Relaxed surfaces of CrPt (P4/mmm)

Miller indices refer to the conventional cell with roughly a = 2.7 Å, c = 3.8 Å. A slab's termination, or an adsorbate's site, needn't be the most stable one. Unless it was free, the lattice is the bulk crystal's, which may come from another functional.

A (101) slab (10 Cr and 10 Pt atoms), relaxed in r2SCAN:
20
Lattice="5.4783 0 0 2.7391 4.6911 0 0 0 23.1748" pbc="T T F"
Cr 2.739 3.239 7.099
Cr 5.478 3.239 7.099
Pt 1.37 0.935 7.194
Pt 4.109 0.935 7.194
Cr 2.739 1.512 9.368
Cr 5.478 1.512 9.368
Pt 4.109 3.853 9.381
Pt 6.848 3.853 9.381
Pt 1.37 2.238 11.587
Pt 4.109 2.238 11.587
Cr 2.739 4.584 11.587
Cr 5.478 4.584 11.587
Pt 1.37 0.623 13.794
Pt 4.109 0.623 13.794
Cr 2.739 2.965 13.807
Cr 5.478 2.965 13.807
Pt 4.109 3.541 15.98
Pt 6.848 3.541 15.98
Cr 2.739 1.237 16.076
Cr 5.478 1.237 16.076

A (001) slab (12 Cr and 12 Pt atoms), relaxed in r2SCAN:
24
Lattice="5.4783 0 0 0 5.4783 0 0 0 25.7049" pbc="T T F"
Pt 1.363 4.115 7.341
Pt 4.102 4.114 7.341
Cr 2.732 0.023 9.025
Cr 5.471 0.026 9.024
Cr 2.732 2.72 9.021
Cr 5.471 2.726 9.025
Pt 1.362 1.375 10.892
Pt 4.102 1.375 10.892
Pt 1.362 4.114 11.004
Pt 4.102 4.114 11.005
Cr 2.732 0.003 12.845
Cr 5.471 0.007 12.844
Cr 2.732 2.743 12.843
Cr 5.471 2.746 12.845
Pt 1.363 1.375 14.684
Pt 4.101 1.375 14.684
Pt 1.363 4.114 14.797
Pt 4.101 4.114 14.797
Cr 2.732 2.762 16.664
Cr 5.471 2.768 16.666
Cr 2.732 5.462 16.666
Cr 5.471 5.466 16.664
Pt 1.362 1.375 18.348
Pt 4.102 1.375 18.348

A (201) slab (36 Cr and 36 Pt atoms), relaxed in r2SCAN:
72
Lattice="5.4783 0 0 0 16.1883 0 0 0 25.8789" pbc="T T F"
Cr 0 0.048 7.19
Cr 2.739 0.048 7.19
Pt 1.37 14.045 7.791
Pt 4.109 14.045 7.791
Pt 1.37 5.838 7.867
Pt 4.109 5.838 7.867
Cr 0 3.609 8.417
Cr 2.739 3.609 8.417
Cr 0 11.746 8.367
Cr 2.739 11.746 8.367
Pt 1.37 1.42 9.003
Pt 4.109 1.42 9.003
Pt 1.37 9.574 9.077
Pt 4.109 9.574 9.077
Cr 0 7.249 9.676
Cr 2.739 7.249 9.676
Cr 0 15.289 9.697
Cr 2.739 15.289 9.697
Pt 1.37 4.945 10.413
Pt 4.109 4.945 10.413
Pt 1.37 13.007 10.374
Pt 4.109 13.007 10.374
Cr 0 2.666 10.992
Cr 2.739 2.666 10.992
Cr 0 10.749 11.008
Cr 2.739 10.749 11.008
Pt 1.37 0.405 11.625
Pt 4.109 0.405 11.625
Pt 1.37 8.479 11.657
Pt 4.109 8.479 11.657
Cr 0 6.251 12.319
Cr 2.739 6.251 12.319
Cr 0 14.344 12.28
Cr 2.739 14.344 12.28
Pt 1.37 3.985 12.939
Pt 4.109 3.985 12.939
Pt 1.37 12.079 12.939
Pt 4.109 12.079 12.939
Cr 0 1.719 13.56
Cr 2.739 1.719 13.56
Cr 0 9.814 13.599
Cr 2.739 9.814 13.599
Pt 1.37 15.679 14.222
Pt 4.109 15.679 14.222
Pt 1.37 7.565 14.254
Pt 4.109 7.565 14.254
Cr 0 5.304 14.887
Cr 2.739 5.304 14.887
Cr 0 13.409 14.871
Cr 2.739 13.409 14.871
Pt 1.37 3.025 15.466
Pt 4.109 3.025 15.466
Pt 1.37 11.151 15.505
Pt 4.109 11.151 15.505
Cr 0 0.721 16.203
Cr 2.739 0.721 16.203
Cr 0 8.869 16.181
Cr 2.739 8.869 16.181
Pt 1.37 14.584 16.802
Pt 4.109 14.584 16.802
Pt 1.369 6.55 16.876
Pt 4.109 6.55 16.876
Cr 0 4.361 17.462
Cr 2.739 4.361 17.462
Cr 0 12.412 17.512
Cr 2.739 12.412 17.512
Pt 1.37 2.132 18.012
Pt 4.109 2.132 18.012
Pt 1.37 10.114 18.087
Pt 4.109 10.114 18.087
Cr 0 7.922 18.689
Cr 2.739 7.922 18.689

A (100) slab (16 Cr and 16 Pt atoms), relaxed in r2SCAN:
32
Lattice="5.4783 0 0 0 7.6166 0 0 0 25.2366" pbc="T T F"
Cr 0 0 7.164
Cr 2.739 0 7.164
Pt 1.37 1.824 8.475
Pt 4.109 1.824 8.475
Pt 1.37 5.793 8.475
Pt 4.109 5.793 8.475
Cr 0 3.808 9.749
Cr 2.739 3.808 9.749
Cr 0 0 9.902
Cr 2.739 0 9.902
Pt 1.37 1.944 11.247
Pt 4.109 1.944 11.247
Pt 1.37 5.673 11.247
Pt 4.109 5.673 11.247
Cr 0 0 12.611
Cr 2.739 0 12.611
Cr 0 3.808 12.626
Cr 2.739 3.808 12.626
Pt 1.37 1.865 13.99
Pt 4.109 1.865 13.99
Pt 1.37 5.752 13.99
Pt 4.109 5.752 13.99
Cr 0 3.808 15.334
Cr 2.739 3.808 15.334
Cr 0 0 15.488
Cr 2.739 0 15.488
Pt 1.37 1.984 16.761
Pt 4.109 1.984 16.761
Pt 1.37 5.632 16.761
Pt 4.109 5.632 16.761
Cr 0 3.808 18.073
Cr 2.739 3.808 18.073
